Relaxed crystal structures

AlTiNS2 (P-6m2), relaxed in r2SCAN+rVV10:
{"group": "P-6m2", "cell": {"a": 3.23, "c": 8.603}, "sites": [["Al", "1a", 0, 0, 0], ["Ti", "1d", "1/3", "2/3", 0.5], ["N", "1c", "1/3", "2/3", 0], ["S", "2g", 0, 0, 0.324]]}

AlTiNS2 (P3m1), relaxed in r2SCAN+rVV10:
{"group": "P3m1", "cell": {"a": 3.344, "c": 8.467}, "sites": [["S", "1a", 0, 0, 0], ["Ti", "1b", "1/3", "2/3", 0.1781], ["N", "1c", "2/3", "1/3", 0.2831], ["Al", "1c", "2/3", "1/3", 0.4977], ["S", "1b", "1/3", "2/3", 0.6292]]}

AlTiNS2 (Pmmn), relaxed in r2SCAN+rVV10:
{"group": "Pmmn", "origin": 2, "cell": {"a": 3.829, "b": 3.47, "c": 13.403}, "sites": [["Ti", "2b", 0.25, 0.75, 0.0554], ["N", "2a", 0.25, 0.25, 0.9745], ["S", "2a", 0.25, 0.25, 0.1957], ["Al", "2b", 0.25, 0.75, 0.6976], ["S", "2a", 0.25, 0.25, 0.6022]]}

AlTiNS2 (P3m1), relaxed in r2SCAN+rVV10:
{"group": "P3m1", "cell": {"a": 3.27, "c": 132.484}, "sites": [["S", "1a", 0, 0, 0], ["Ti", "1b", "1/3", "2/3", 0.0121], ["N", "1c", "2/3", "1/3", 0.0183], ["Al", "1c", "2/3", "1/3", 0.0325], ["N", "1b", "1/3", "2/3", 0.0365], ["Al", "1b", "1/3", "2/3", 0.0508], ["N", "1c", "2/3", "1/3", 0.0548], ["Al", "1c", "2/3", "1/3", 0.0691], ["N", "1b", "1/3", "2/3", 0.0731], ["Al", "1b", "1/3", "2/3", 0.0873], ["N", "1c", "2/3", "1/3", 0.0913], ["Al", "1c", "2/3", "1/3", 0.1056], ["N", "1b", "1/3", "2/3", 0.1096], ["Al", "1b", "1/3", "2/3", 0.1239], ["N", "1c", "2/3", "1/3", 0.1279], ["Al", "1c", "2/3", "1/3", 0.1422], ["N", "1b", "1/3", "2/3", 0.1462], ["Al", "1b", "1/3", "2/3", 0.1604], ["N", "1c", "2/3", "1/3", 0.1644], ["Al", "1c", "2/3", "1/3", 0.1787], ["N", "1b", "1/3", "2/3", 0.1827], ["Al", "1b", "1/3", "2/3", 0.197], ["N", "1c", "2/3", "1/3", 0.201], ["Al", "1c", "2/3", "1/3", 0.2153], ["N", "1b", "1/3", "2/3", 0.2193], ["Al", "1b", "1/3", "2/3", 0.2335], ["N", "1c", "2/3", "1/3", 0.2376], ["Al", "1c", "2/3", "1/3", 0.2518], ["N", "1b", "1/3", "2/3", 0.2559], ["Al", "1b", "1/3", "2/3", 0.2701], ["N", "1c", "2/3", "1/3", 0.2742], ["Al", "1c", "2/3", "1/3", 0.2885], ["N", "1b", "1/3", "2/3", 0.2926], ["Al", "1b", "1/3", "2/3", 0.3068], ["S", "1c", "2/3", "1/3", 0.3153], ["S", "1a", 0, 0, 0.337], ["Ti", "1b", "1/3", "2/3", 0.3483], ["S", "1c", "2/3", "1/3", 0.3592], ["S", "1a", 0, 0, 0.3812], ["Ti", "1b", "1/3", "2/3", 0.3922], ["S", "1c", "2/3", "1/3", 0.4032], ["S", "1a", 0, 0, 0.4253], ["Ti", "1b", "1/3", "2/3", 0.4364], ["S", "1c", "2/3", "1/3", 0.4474], ["S", "1a", 0, 0, 0.4695], ["Ti", "1b", "1/3", "2/3", 0.4805], ["S", "1c", "2/3", "1/3", 0.4916], ["S", "1a", 0, 0, 0.5137], ["Ti", "1b", "1/3", "2/3", 0.5247], ["S", "1c", "2/3", "1/3", 0.5358], ["S", "1a", 0, 0, 0.5579], ["Ti", "1b", "1/3", "2/3", 0.5689], ["S", "1c", "2/3", "1/3", 0.58], ["S", "1a", 0, 0, 0.6021], ["Ti", "1b", "1/3", "2/3", 0.6131], ["S", "1c", "2/3", "1/3", 0.6241], ["S", "1a", 0, 0, 0.6463], ["Ti", "1b", "1/3", "2/3", 0.6573], ["S", "1c", "2/3", "1/3", 0.6683], ["S", "1a", 0, 0, 0.6905], ["Ti", "1b", "1/3", "2/3", 0.7015], ["S", "1c", "2/3", "1/3", 0.7125], ["S", "1a", 0, 0, 0.7346], ["Ti", "1b", "1/3", "2/3", 0.7457], ["S", "1c", "2/3", "1/3", 0.7567], ["S", "1a", 0, 0, 0.7788], ["Ti", "1b", "1/3", "2/3", 0.7899], ["S", "1c", "2/3", "1/3", 0.8009], ["S", "1a", 0, 0, 0.823], ["Ti", "1b", "1/3", "2/3", 0.8341], ["S", "1c", "2/3", "1/3", 0.8451], ["S", "1a", 0, 0, 0.8672], ["Ti", "1b", "1/3", "2/3", 0.8782], ["S", "1c", "2/3", "1/3", 0.8893], ["S", "1a", 0, 0, 0.9114], ["Ti", "1b", "1/3", "2/3", 0.9225], ["S", "1c", "2/3", "1/3", 0.9335], ["S", "1a", 0, 0, 0.9556], ["Ti", "1b", "1/3", "2/3", 0.9668], ["S", "1c", "2/3", "1/3", 0.9777]]}

AlTiNS2 (P-3m1), relaxed in r2SCAN+rVV10:
{"group": "P-3m1", "cell": {"a": 3.348, "c": 125.673}, "sites": [["Al", "2d", "2/3", "1/3", 0.0081], ["N", "2d", "1/3", "2/3", 0.0081], ["Al", "2d", "1/3", "2/3", 0.0243], ["N", "2d", "2/3", "1/3", 0.0243], ["Al", "2d", "2/3", "1/3", 0.0405], ["N", "2d", "1/3", "2/3", 0.0405], ["Al", "2d", "1/3", "2/3", 0.0567], ["N", "2d", "2/3", "1/3", 0.0567], ["Al", "2d", "2/3", "1/3", 0.073], ["N", "2d", "1/3", "2/3", 0.0729], ["Al", "2d", "1/3", "2/3", 0.0892], ["N", "2d", "2/3", "1/3", 0.0891], ["Al", "2d", "2/3", "1/3", 0.1055], ["N", "2d", "1/3", "2/3", 0.1052], ["Al", "2d", "1/3", "2/3", 0.1215], ["N", "2d", "2/3", "1/3", 0.1216], ["S", "2d", "1/3", "2/3", 0.1432], ["Ti", "2c", 0, 0, 0.1548], ["S", "2d", "2/3", "1/3", 0.1661], ["S", "2d", "1/3", "2/3", 0.1892], ["Ti", "2c", 0, 0, 0.2006], ["S", "2d", "2/3", "1/3", 0.212], ["S", "2d", "1/3", "2/3", 0.2353], ["Ti", "2c", 0, 0, 0.2467], ["S", "2d", "2/3", "1/3", 0.258], ["S", "2d", "1/3", "2/3", 0.2813], ["Ti", "2c", 0, 0, 0.2927], ["S", "2d", "2/3", "1/3", 0.3041], ["S", "2d", "1/3", "2/3", 0.3274], ["Ti", "2c", 0, 0, 0.3388], ["S", "2d", "2/3", "1/3", 0.3502], ["S", "2d", "1/3", "2/3", 0.3735], ["Ti", "2c", 0, 0, 0.3848], ["S", "2d", "2/3", "1/3", 0.3962], ["S", "2d", "1/3", "2/3", 0.4195], ["Ti", "2c", 0, 0, 0.4309], ["S", "2d", "2/3", "1/3", 0.4423], ["S", "2d", "1/3", "2/3", 0.4656], ["Ti", "2c", 0, 0, 0.477], ["S", "2d", "2/3", "1/3", 0.4884]]}

AlTiNS2 (Cm), relaxed in r2SCAN+rVV10:
{"group": "Cm", "cell": {"a": 11.465, "b": 3.285, "c": 66.677, "beta": 96.92}, "sites": [["Al", "2a", 0, 0, 0], ["Al", "2a", 0.6386, 0, 0.0339], ["Al", "2a", 0.2734, 0, 0.0689], ["Al", "2a", 0.9102, 0, 0.1036], ["Al", "2a", 0.5467, 0, 0.1384], ["Al", "2a", 0.1832, 0, 0.1734], ["Al", "2a", 0.8218, 0, 0.2078], ["Al", "2a", 0.4575, 0, 0.245], ["Al", "2a", 0.2741, 0, 0.0044], ["Al", "2a", 0.9098, 0, 0.0402], ["Al", "2a", 0.5472, 0, 0.0748], ["Al", "2a", 0.1836, 0, 0.1096], ["Al", "2a", 0.8199, 0, 0.1444], ["Al", "2a", 0.4567, 0, 0.179], ["Al", "2a", 0.0901, 0, 0.2139], ["Al", "2a", 0.7366, 0, 0.2461], ["N", "2a", 0.8573, 0, 0.012], ["N", "2a", 0.4961, 0, 0.0465], ["N", "2a", 0.1319, 0, 0.0814], ["N", "2a", 0.7685, 0, 0.1161], ["N", "2a", 0.4048, 0, 0.1508], ["N", "2a", 0.0401, 0, 0.1856], ["N", "2a", 0.6754, 0, 0.219], ["N", "2a", 0.3046, 0, 0.2538], ["N", "2a", 0.1378, 0, 0.0186], ["N", "2a", 0.7724, 0, 0.0537], ["N", "2a", 0.4091, 0, 0.0883], ["N", "2a", 0.0456, 0, 0.1231], ["N", "2a", 0.6819, 0, 0.158], ["N", "2a", 0.3202, 0, 0.1926], ["N", "2a", 0.9548, 0, 0.2286], ["N", "2a", 0.6061, 0, 0.2625], ["Ti", "2a", 0.1822, 0, 0.2768], ["S", "2a", 0.8263, 0, 0.2933], ["S", "2a", 0.0951, 0, 0.3082], ["Ti", "2a", 0.7332, 0, 0.3222], ["S", "2a", 0.3722, 0, 0.3368], ["S", "2a", 0.6472, 0, 0.355], ["Ti", "2a", 0.2858, 0, 0.3676], ["S", "2a", 0.9292, 0, 0.3809], ["S", "2a", 0.209, 0, 0.4006], ["Ti", "2a", 0.8504, 0, 0.4126], ["S", "2a", 0.4932, 0, 0.4256], ["S", "2a", 0.774, 0, 0.4456], ["Ti", "2a", 0.4157, 0, 0.4575], ["S", "2a", 1.0586, 0, 0.4703], ["S", "2a", 0.3396, 0, 0.4904], ["Ti", "2a", 0.9815, 0, 0.5024], ["S", "2a", 0.6243, 0, 0.5151], ["S", "2a", 0.9053, 0, 0.5352], ["Ti", "2a", 0.5473, 0, 0.5472], ["S", "2a", 0.19, 0, 0.5599], ["S", "2a", 0.4709, 0, 0.58], ["Ti", "2a", 0.113, 0, 0.592], ["S", "2a", 0.7558, 0, 0.6047], ["S", "2a", 1.0366, 0, 0.6247], ["Ti", "2a", 0.6787, 0, 0.6368], ["S", "2a", 0.3215, 0, 0.6494], ["S", "2a", 0.6023, 0, 0.6695], ["Ti", "2a", 0.2444, 0, 0.6815], ["S", "2a", 0.8873, 0, 0.6942], ["S", "2a", 0.1681, 0, 0.7143], ["Ti", "2a", 0.8101, 0, 0.7262], ["S", "2a", 0.4532, 0, 0.7389], ["S", "2a", 0.7339, 0, 0.759], ["Ti", "2a", 0.376, 0, 0.7708], ["S", "2a", 1.0191, 0, 0.7837], ["S", "2a", 0.2997, 0, 0.8038], ["Ti", "2a", 0.9416, 0, 0.8154], ["S", "2a", 0.5849, 0, 0.8285], ["S", "2a", 0.8649, 0, 0.8485], ["Ti", "2a", 0.5069, 0, 0.86], ["S", "2a", 0.1489, 0, 0.8737], ["S", "2a", 0.426, 0, 0.8929], ["Ti", "2a", 0.0661, 0, 0.9048], ["S", "2a", 0.7064, 0, 0.9199], ["S", "2a", 0.9787, 0, 0.9366], ["Ti", "2a", 0.6164, 0, 0.9497], ["S", "2a", 0.2277, 0, 0.9695], ["S", "2a", 0.4893, 0, 0.9785]]}

AlTiNS2 (Pm), relaxed in r2SCAN+rVV10:
{"group": "Pm", "cell": {"a": 5.44, "b": 3.264, "c": 67.74, "beta": 89.6}, "sites": [["N", "1a", 0, 0, 0], ["N", "1b", 0.4621, 0.5, 1.0036], ["Al", "1a", 0.3216, 0, 0.012], ["Al", "1b", 0.8077, 0.5, 0.0082], ["N", "1a", 0.315, 0, 0.0394], ["N", "1b", 0.8171, 0.5, 0.037], ["Al", "1a", -0.0256, 0, 0.0459], ["Al", "1b", 0.4803, 0.5, 0.0462], ["N", "1a", -0.0302, 0, 0.074], ["N", "1b", 0.4747, 0.5, 0.0742], ["Al", "1a", 0.3093, 0, 0.0818], ["Al", "1b", 0.8093, 0.5, 0.0823], ["N", "1a", 0.309, 0, 0.11], ["N", "1b", 0.81, 0.5, 0.1102], ["Al", "1a", -0.0286, 0, 0.1182], ["Al", "1b", 0.4706, 0.5, 0.118], ["N", "1a", -0.034, 0, 0.1462], ["N", "1b", 0.466, 0.5, 0.1461], ["Al", "1a", 0.3031, 0, 0.1541], ["Al", "1b", 0.803, 0.5, 0.1541], ["N", "1a", 0.3032, 0, 0.1821], ["N", "1b", 0.8032, 0.5, 0.1822], ["Al", "1a", -0.0347, 0, 0.1902], ["Al", "1b", 0.4642, 0.5, 0.1901], ["N", "1a", -0.0393, 0, 0.2183], ["N", "1b", 0.4587, 0.5, 0.2181], ["Al", "1a", 0.2984, 0, 0.2263], ["Al", "1b", 0.7951, 0.5, 0.2261], ["N", "1a", 0.2999, 0, 0.2546], ["N", "1b", 0.7941, 0.5, 0.254], ["Al", "1a", -0.0413, 0, 0.2616], ["Al", "1b", 0.4596, 0.5, 0.2629], ["S", "1a", -0.0779, 0, 0.2943], ["S", "1b", 0.4567, 0.5, 0.2977], ["Ti", "1a", 0.2324, 0, 0.3169], ["S", "1b", 0.0029, 0.5, 0.3346], ["S", "1a", 0.5249, 0, 0.345], ["Ti", "1b", 0.2833, 0.5, 0.3618], ["S", "1a", 0.0211, 0, 0.3771], ["S", "1b", 0.539, 0.5, 0.3911], ["Ti", "1a", 0.2774, 0, 0.406], ["S", "1b", 0.0149, 0.5, 0.421], ["S", "1a", 0.5302, 0, 0.4356], ["Ti", "1b", 0.2676, 0.5, 0.4503], ["S", "1a", 0.0043, 0, 0.4652], ["S", "1b", 0.5195, 0.5, 0.4799], ["Ti", "1a", 0.2562, 0, 0.4945], ["S", "1b", -0.0068, 0.5, 0.5095], ["S", "1a", 0.5086, 0, 0.5241], ["Ti", "1b", 0.2454, 0.5, 0.5388], ["S", "1a", -0.0175, 0, 0.5537], ["S", "1b", 0.498, 0.5, 0.5683], ["Ti", "1a", 0.2349, 0, 0.583], ["S", "1b", 0.9719, 0.5, 0.598], ["S", "1a", 0.4876, 0, 0.6125], ["Ti", "1b", 0.2245, 0.5, 0.6273], ["S", "1a", 0.9615, 0, 0.6422], ["S", "1b", 0.4772, 0.5, 0.6568], ["Ti", "1a", 0.2142, 0, 0.6715], ["S", "1b", 0.9511, 0.5, 0.6864], ["S", "1a", 0.4669, 0, 0.701], ["Ti", "1b", 0.2037, 0.5, 0.7157], ["S", "1a", 0.9405, 0, 0.7306], ["S", "1b", 0.4565, 0.5, 0.7452], ["Ti", "1a", 0.1932, 0, 0.7598], ["S", "1b", 0.9298, 0.5, 0.7748], ["S", "1a", 0.446, 0, 0.7894], ["Ti", "1b", 0.1824, 0.5, 0.8039], ["S", "1a", 0.9188, 0, 0.819], ["S", "1b", 0.4354, 0.5, 0.8336], ["Ti", "1a", 0.1713, 0, 0.8479], ["S", "1b", 0.9081, 0.5, 0.8632], ["S", "1a", 0.4257, 0, 0.8777], ["Ti", "1b", 0.1618, 0.5, 0.8918], ["S", "1a", 0.9, 0, 0.9077], ["S", "1b", 0.4204, 0.5, 0.9215], ["Ti", "1a", 0.1578, 0, 0.9356], ["S", "1b", 0.9129, 0.5, 0.9536], ["S", "1a", 0.4406, 0, 0.9638], ["Ti", "1b", 0.2007, 0.5, 0.9793]]}

AlTiNS2 (C2/m), relaxed in r2SCAN+rVV10:
{"group": "C2/m", "cell": {"a": 17.534, "b": 3.344, "c": 11.919, "beta": 105.53}, "sites": [["Al", "4i", 0.051, 0, 0.4356], ["Al", "4i", 0.3954, 0, 0.3313], ["Ti", "4i", 0.1762, 0, 0.9803], ["Ti", "4i", 0.316, 0, 0.7944], ["N", "4i", 0.0618, 0, 0.5999], ["N", "4i", 0.2718, 0, 0.9244], ["S", "4i", 0.0917, 0, 0.1146], ["S", "4i", 0.2654, 0, 0.3283], ["S", "4i", 0.3915, 0, 0.6264], ["S", "4i", 0.4059, 0, 0.1455]]}
